Relaxed surfaces of Sb2Sr7Sn23O32 (P1)

Miller indices refer to the conventional cell with roughly a = 7.6 Å, b = 7.6 Å, c = 23.9 Å, alpha = 90.0°, beta = 90.0°, gamma = 119.7°. A slab's termination, or an adsorbate's site, needn't be the most stable one. Unless it was free, the lattice is the bulk crystal's, which may come from another functional.

A (100) slab (64 O, 4 Sb, 46 Sn and 14 Sr atoms), relaxed in r2SCAN with the first 44 atoms held:
128
Lattice="7.4842 0 0 0.022 23.8362 0 0 0 28.9062" pbc="T T F"
Sn 1.88 1.537 12.035
Sn 1.739 7.547 12.218
Sn 1.942 13.361 12.152
Sn 1.887 19.366 12.179
Sn 5.622 1.504 12.374
Sn 5.642 7.595 12.428
Sn 5.812 13.391 12.449
Sn 5.718 19.368 12.354
O 6.646 9.373 13.005
O 6.725 5.819 13.062
O 6.72 15.116 13.163
O 6.658 21.01 13.192
O 6.584 2.966 13.389
O 6.634 0.109 13.524
O 6.661 18.066 13.65
O 6.735 12.202 13.859
Sn 5.706 4.654 14.337
Sn 1.826 10.571 14.412
Sn 5.701 22.359 14.435
Sn 1.772 4.725 14.511
Sn 5.79 10.447 14.494
Sn 5.729 16.394 14.451
Sn 1.841 22.341 14.636
Sn 1.882 16.409 14.68
Sr 7.363 1.749 15.541
O 7.437 4.472 15.563
O 0.095 10.108 15.609
O 7.473 16.195 15.648
O 7.454 22.09 15.606
O 2.525 8.961 15.665
Sr 7.44 19.383 15.667
O 2.042 0.23 15.85
Sb 3.492 1.569 15.809
Sn 4.119 7.488 15.785
Sn 3.73 13.433 15.808
Sr 0.094 13.508 15.768
Sn 3.677 19.414 15.808
O 2.425 6.118 15.903
O 2.198 12.016 15.866
O 2.116 18.057 15.935
O 2.283 3.078 15.97
Sb 0.811 7.793 15.956
O 2.444 15.039 16.159
O 2.467 21.071 16.151
Sn 5.565 10.715 7.657
Sn 5.543 4.748 7.827
Sn 5.639 16.529 7.949
Sn 5.636 22.285 7.869
O 3.805 4.339 8.837
O 3.937 10.133 8.841
O 5.715 0.332 8.895
O 6.45 9.2 8.927
O 5.743 12.436 8.881
O 3.897 16.102 8.941
O 5.664 18.426 8.911
O 3.918 21.827 8.864
Sb 4.638 8.088 9.021
Sn 7.442 19.444 9.048
Sb 7.298 1.482 9.069
Sr 3.714 1.901 9.134
Sn 0.52 7.416 9.101
Sr 3.533 13.605 9.09
Sn 7.476 13.559 9.063
Sr 3.422 19.403 9.054
O 6.212 3.058 9.247
O 6.444 5.982 9.188
O 6.647 15.411 9.405
O 6.723 21.339 9.351
O 2.419 0.128 10.578
O 2.121 3.062 10.705
O 1.904 6.018 10.707
O 2.513 12.062 10.656
Sn 3.5 4.766 10.834
O 2.438 17.939 10.785
O 2.291 14.981 10.901
O 2.231 20.93 10.876
Sn 3.769 22.363 10.856
O 2.096 9.186 10.978
Sn 3.738 10.39 10.964
Sr 7.481 10.384 10.977
Sn 3.83 16.399 10.996
O 7.364 1.211 11.063
Sr 7.368 4.611 11.064
O 7.388 7.677 11.132
O 7.492 13.136 11.17
O 7.457 19.12 11.162
Sr 0.249 16.442 11.307
Sr 0.184 22.377 11.315
O 6.091 0.165 17.258
O 6.293 12.104 17.328
O 5.846 3.075 17.4
O 6.136 18.036 17.403
O 5.763 5.968 17.631
Sn 7.272 4.626 17.678
O 5.624 9.256 17.747
Sn 7.309 10.356 17.746
O 5.828 15.078 17.709
O 5.84 21.064 17.694
Sn 7.356 22.436 17.685
O 3.639 1.3 17.762
Sr 3.645 4.686 17.764
Sn 7.359 16.424 17.759
O 3.598 7.509 17.875
Sr 3.447 10.397 17.858
O 3.767 13.126 17.872
Sr 3.718 16.477 17.889
O 3.739 19.215 17.882
Sr 3.714 22.422 17.917
Sn 5.596 1.567 18.769
Sn 5.633 13.34 18.885
Sn 1.941 13.435 18.88
Sn 1.917 19.391 18.913
Sn 5.599 19.393 18.927
Sn 5.416 7.551 19.01
Sn 1.945 1.634 19.061
Sn 1.884 7.347 19.191
O 3.178 3.085 19.782
O 2.833 15.06 19.76
O 2.78 21.035 19.791
O 2.669 9.116 19.875
O 2.702 17.828 19.944
O 2.75 23.802 19.936
O 3.289 5.857 19.986
O 2.599 11.856 19.954
Sn 1.579 16.342 20.69
Sn 1.552 22.367 20.674
Sn 1.423 10.443 20.754
Sn 3.197 4.408 21.31

A (1-10) slab (64 O, 4 Sb, 46 Sn and 14 Sr atoms), relaxed in r2SCAN with the first 43 atoms held:
128
Lattice="7.6658 0 0 0.1131 23.8359 0 0 0 28.4082" pbc="T T F"
O 5.246 5.793 12.582
Sb 0.881 7.753 12.607
O 5.174 9.347 12.627
O 5.372 15.09 12.643
O 5.393 20.984 12.716
O 5.582 0.082 12.881
O 5.452 2.939 12.861
O 5.783 18.038 12.932
O 5.976 12.173 12.964
O 0.241 10.07 13.068
Sn 4.301 13.369 13.092
Sr 0.395 13.47 13.148
Sn 4.198 19.346 13.133
Sn 4.093 1.483 13.212
Sr 0.041 1.713 13.217
O 0.109 4.435 13.165
Sn 4.176 7.573 13.226
O 0.25 16.158 13.185
Sr 0.265 19.346 13.225
O 0.23 22.052 13.185
Sn 5.865 4.625 14.089
Sn 6.068 10.416 14.096
Sn 6.027 16.364 14.133
Sn 6.025 22.329 14.155
Sn 2.047 10.349 14.253
Sn 2.077 16.375 14.275
Sn 2.022 22.363 14.281
Sn 1.851 4.599 14.37
O 1.169 12.075 15.042
O 0.938 0.083 15.244
O 1.175 17.997 15.196
O 0.914 3.001 15.418
O 1.188 15.024 15.562
O 1.195 20.975 15.577
O 1.017 5.914 15.657
O 1.154 9.173 15.654
Sn 6.379 7.455 16.18
Sn 1.988 1.523 16.325
Sn 2.172 13.345 16.337
Sn 2.194 19.35 16.402
Sn 2.106 7.532 16.542
Sn 6.237 13.4 16.537
Sn 6.237 19.381 16.588
Sn 4.528 4.387 7.712
Sn 5.994 10.306 8.057
Sn 6.168 16.268 8.224
Sn 6.072 22.343 8.189
O 4.773 8.973 8.942
O 4.88 11.762 8.862
O 5.078 17.759 9.007
O 4.886 23.748 9.01
O 4.301 5.828 9.112
O 4.896 14.992 9.149
O 4.081 3.001 9.174
O 4.949 20.979 9.153
Sn 2.29 7.37 9.595
Sn 5.496 1.641 9.839
Sn 5.612 7.329 9.912
Sn 5.775 13.285 9.904
Sn 2.193 13.366 9.919
Sn 5.857 19.346 10.019
Sn 2.193 19.366 9.967
Sb 2.035 1.542 10.121
Sr 3.788 10.333 10.889
O 3.863 7.585 11.041
O 1.474 8.928 10.955
Sn 0.063 10.506 11.001
O 4.017 13.066 11.038
Sr 4.013 16.428 11.008
O 3.77 1.258 11.127
Sn 7.677 4.678 11.07
O 1.579 6.055 11.149
Sn 0.35 16.384 11.081
O 4.024 19.151 11.057
O 1.898 21.08 11.136
Sn 0.289 22.342 11.094
Sr 4.079 22.375 11.068
O 1.546 3.052 11.248
Sr 3.697 4.579 11.217
O 1.869 14.999 11.201
O 1.498 11.937 11.312
O 1.298 0.223 11.457
O 1.561 18.005 11.458
Sb 6.113 1.471 16.684
Sr 0.204 16.439 17.442
O 5.466 8.967 17.5
Sr 7.706 10.418 17.472
Sn 4.045 10.602 17.53
Sr 0.286 22.363 17.531
O 0.221 1.218 17.607
Sn 4.186 4.779 17.579
O 0.294 7.749 17.627
O 0.471 13.094 17.592
O 0.464 19.094 17.621
Sr 0.199 4.599 17.66
O 5.764 6.093 17.682
Sn 4.26 16.365 17.704
O 5.674 3.019 17.754
O 5.841 14.962 17.824
Sn 4.229 22.283 17.752
O 5.548 11.991 17.893
O 5.857 20.951 17.853
O 5.385 0.163 17.984
O 5.616 17.944 17.952
O 1.554 5.929 19.152
O 1.611 3.057 19.334
Sb 4.926 8.038 19.261
O 1.312 9.737 19.348
O 1.344 15.409 19.298
Sr 3.983 1.893 19.406
O 1.28 21.249 19.398
O 2.081 0.239 19.627
O 4.095 4.33 19.572
O 4.234 10.053 19.558
Sn 0.723 13.48 19.683
Sr 4.764 13.586 19.671
O 4.163 16.013 19.744
Sn 0.579 19.371 19.743
Sr 4.628 19.412 19.678
O 4.095 21.814 19.742
Sn 0.436 1.48 19.797
Sn 0.539 7.741 19.774
O 2.563 12.532 19.762
O 2.388 18.374 19.787
Sn 2.327 4.701 20.574
Sn 2.533 10.605 20.725
Sn 2.425 16.472 20.74
Sn 2.396 22.337 20.776

A (010) slab (64 O, 4 Sb, 46 Sn and 14 Sr atoms), relaxed in r2SCAN with the first 41 atoms held:
128
Lattice="7.7043 0 0 -0.0912 23.836 0 0 0 28.5567" pbc="T T F"
O 2.909 11.64 11.828
O 6.615 17.899 12.739
O 6.69 14.641 12.845
O 6.354 20.812 12.789
O 6.661 2.838 12.873
O 6.637 8.789 12.898
O 6.215 23.73 12.913
O 6.323 5.814 13.068
O 6.18 11.736 13.168
Sn 0.239 16.282 13.194
Sr 4.022 22.096 13.209
Sn -0.015 22.291 13.232
O 4.121 1.756 13.305
Sn 0.182 4.463 13.295
Sr 4.169 4.462 13.324
O 4.123 7.65 13.346
Sn 0.107 10.467 13.334
O 4.017 19.373 13.283
O 4.011 13.737 13.425
Sr 4.164 10.337 13.499
Sn 5.958 19.208 14.131
Sb 3.952 16.051 14.221
Sn 5.995 1.443 14.252
Sn 6.011 7.431 14.326
Sn 2.121 13.265 14.345
Sn 5.969 13.458 14.336
Sn 2.208 19.111 14.352
Sn 2.359 1.496 14.459
Sn 2.351 7.428 14.521
O 3.223 23.61 15.247
O 3.337 5.783 15.339
O 3.211 11.824 15.382
O 3.221 20.762 15.514
O 2.863 14.877 15.57
O 3.106 17.721 15.602
O 3.366 2.768 15.748
O 3.358 8.801 15.737
Sb 2.481 22.267 16.49
Sn 2.466 4.421 16.636
Sn 6.21 16.224 16.698
Sn 6.147 22.314 16.66
Sb 7.18 16.661 7.78
Sn 5.501 19.298 8.157
Sn 5.692 1.531 8.431
Sn 5.752 7.554 8.422
Sn 5.209 13.442 8.422
O 6.292 15.163 8.991
O 6.636 12.204 9.142
O 6.855 20.694 9.095
O 6.777 23.822 9.113
O 6.871 6.068 9.189
O 6.991 2.776 9.334
O 6.998 8.862 9.347
O 6.497 17.87 9.373
Sn 2.046 16.265 10.013
Sn 2.14 4.492 10.124
Sb 6.163 22.231 10.068
Sn 2.162 22.326 10.081
Sn 6.158 4.462 10.217
Sn 6.108 10.497 10.224
Sn 2.147 10.483 10.254
Sn 5.753 16.378 10.768
Sr 0.049 13.42 11.029
O 2.21 14.466 11.135
O 0.146 16.185 11.064
Sr 0.158 19.3 11.083
O 0.197 22.368 11.069
Sr 0.27 1.43 11.198
Sn 3.96 1.474 11.225
O 0.308 4.661 11.197
Sr 0.197 7.394 11.202
O 0.26 10.799 11.224
O 2.188 17.994 11.219
Sn 3.831 19.163 11.155
O 2.408 2.78 11.287
Sn 3.93 7.446 11.253
O 2.326 8.712 11.324
Sn 3.887 13.386 11.332
O 2.58 20.828 11.398
O 2.804 5.774 11.641
O 2.653 23.705 11.573
Sn 6.11 4.472 16.637
Sn 6.014 10.374 16.595
Sn 2.402 10.386 16.703
Sn 2.199 16.341 17.128
Sr 4.537 1.444 17.618
Sr 4.497 7.348 17.587
Sr 4.377 13.305 17.568
O 4.252 16.078 17.581
Sr 4.27 19.109 17.581
O 4.134 22.627 17.577
O 4.248 4.649 17.738
O 4.202 10.581 17.747
Sn 0.167 19.219 17.729
Sn 0.424 1.462 17.81
Sn 0.389 7.468 17.758
O 6.576 2.889 17.868
O 6.523 8.833 17.854
O 6.658 11.794 17.868
Sn 0.341 13.373 17.875
O 6.439 14.642 17.947
O 6.347 17.891 17.9
O 6.422 20.795 17.937
O 6.735 5.871 18.016
O 6.689 23.713 18.085
O 2.833 17.642 19.121
O 3.139 20.523 19.245
O 3.17 14.279 19.416
O 3.431 2.413 19.49
O 3.49 8.258 19.516
Sr 0.069 4.368 19.7
Sr 0.11 10.436 19.678
Sn 4.241 16.059 19.74
O 0.488 19.661 19.701
Sr 0.025 22.038 19.727
O 2.189 23.33 19.742
O 0.58 1.941 19.796
O 0.587 7.808 19.76
O 0.452 12.941 19.846
Sn 3.969 22.265 19.764
Sn 4.109 4.324 19.873
O 2.318 5.33 19.893
Sn 4.244 10.155 19.892
O 2.487 11.125 20.043
Sn 2.266 19.064 20.541
Sn 2.247 1.329 20.826
Sn 2.241 7.27 20.848
Sn 2.205 13.097 20.88
